Relaxed surfaces of MgSi2As2Br2 (R-3m)

Miller indices refer to the conventional cell with roughly a = 3.7 Å, c = 43.0 Å. A slab's termination, or an adsorbate's site, needn't be the most stable one. Unless it was free, the lattice is the bulk crystal's, which may come from another functional.

A (0001) slab (2 As, 2 Br, 1 Mg and 2 Si atoms), relaxed in r2SCAN+rVV10 with the first 3 atoms held:
7
Lattice="3.7162 0 0 -1.8581 3.2184 0 0 0 25.2122" pbc="T T F"
Br 0 2.146 10.237
As 0 0 13.621
Si 0 2.146 14.675
Br 0 0 7.159
Mg 1.858 1.073 8.698
Si 0 2.146 16.996
As 1.858 1.073 18.045

A (0 1 -1 11) slab (10 As, 10 Br, 5 Mg and 10 Si atoms), relaxed in r2SCAN+rVV10:
35
Lattice="3.7162 0 0 1.8581 18.5216 0 0 0 26.2388" pbc="T T F"
As 1.858 7.852 7.439
Br 1.858 2.018 7.695
Si 1.858 10.235 7.825
Br 3.716 16.94 7.847
Mg 3.716 0.354 8.144
Si 3.716 7.485 8.887
As 3.716 11.157 8.991
As 3.716 5.24 9.628
Si 3.716 9.234 10.401
Br 1.858 14.73 10.422
Mg 3.716 16.603 10.518
Br 1.858 18.494 10.713
Si 1.858 5.41 11.128
As 1.858 9.407 11.885
As 1.858 3.234 12.073
Si 1.858 7.162 12.673
Br 3.716 12.621 13.02
Mg 1.858 14.488 13.119
Br 3.716 16.355 13.218
Si 3.716 3.291 13.566
As 3.716 7.22 14.166
As 3.716 1.047 14.354
Si 3.716 5.044 15.111
Br 1.858 10.481 15.526
Mg 3.716 12.373 15.721
Si 1.858 1.22 15.838
Br 1.858 14.245 15.817
As 1.858 5.213 16.611
As 3.716 17.819 17.248
Si 1.858 2.969 17.352
Mg 1.858 10.099 18.094
Si 3.716 0.219 18.414
Br 3.716 12.036 18.392
Br 3.716 8.436 18.543
As 3.716 2.601 18.8

A (1 0 -1 13) slab (10 As, 10 Br, 5 Mg and 10 Si atoms), relaxed in r2SCAN+rVV10 with the first 14 atoms held:
35
Lattice="3.7162 0 0 -1.8581 19.9573 0 0 0 27.3339" pbc="T T F"
Mg 0 8.712 11.425
Si 1.858 0.689 11.764
As 0 2.193 11.795
Br 0 11.312 11.884
Br 1.858 8.361 13.268
As 1.858 17.481 13.357
Si 0 18.985 13.388
Mg 1.858 10.961 13.727
Si 0 2.938 14.066
As 1.858 4.442 14.097
Br 1.858 13.561 14.187
Br 0 10.61 15.57
Si 0 1.276 15.69
As 0 19.73 15.659
As 1.858 12.431 7.156
Br 0 5.977 7.393
Si 0 13.71 7.488
As 1.858 17.153 7.513
Si 0 15.878 8.343
Mg 1.858 6.399 9.052
As 1.858 0.045 9.456
Br 1.858 8.978 9.535
Si 1.858 18.514 9.463
As 0 15.428 10.713
Br 0 6.041 10.975
Si 1.858 16.881 11.091
Mg 0 13.259 16.06
Si 1.858 4.087 16.538
Br 0 15.896 16.534
As 0 2.857 17.49
Si 1.858 6.211 17.495
As 0 7.457 17.932
Br 1.858 12.944 17.937
Mg 1.858 15.512 18.451
Br 0 15.926 20.115

A (1 0 -1 10) slab (10 As, 10 Br, 5 Mg and 10 Si atoms), relaxed in r2SCAN+rVV10:
35
Lattice="3.7162 0 0 0 17.8573 0 0 0 28.1755" pbc="T T F"
Br 0 11.853 7.007
As 1.858 0.077 7.916
Si 0 1.235 8.549
Mg 1.858 12.009 8.712
As 1.858 4.57 8.949
Br 1.858 14.469 9.606
Si 0 3.255 9.709
Br 0 11.351 10.555
Si 1.858 5.799 10.972
As 0 7.285 10.979
Mg 0 13.89 11.411
As 0 2.68 12.05
Br 0 16.448 12.273
Si 1.858 4.102 12.544
Br 1.858 13.37 13.227
Si 0 7.862 13.293
As 1.858 9.362 13.331
Mg 1.858 15.924 14.088
As 1.858 4.628 14.845
Br 1.858 0.62 14.948
Si 0 6.129 14.883
Si 1.858 9.888 15.631
Br 0 15.4 15.902
As 0 11.31 16.126
Mg 0 0.1 16.764
As 0 6.705 17.197
Si 1.858 8.191 17.203
Br 0 2.64 17.621
Si 0 10.735 18.466
Br 1.858 17.378 18.57
As 1.858 9.42 19.226
Mg 1.858 1.982 19.463
Si 0 12.755 19.626
As 1.858 13.914 20.26
Br 0 2.137 21.168
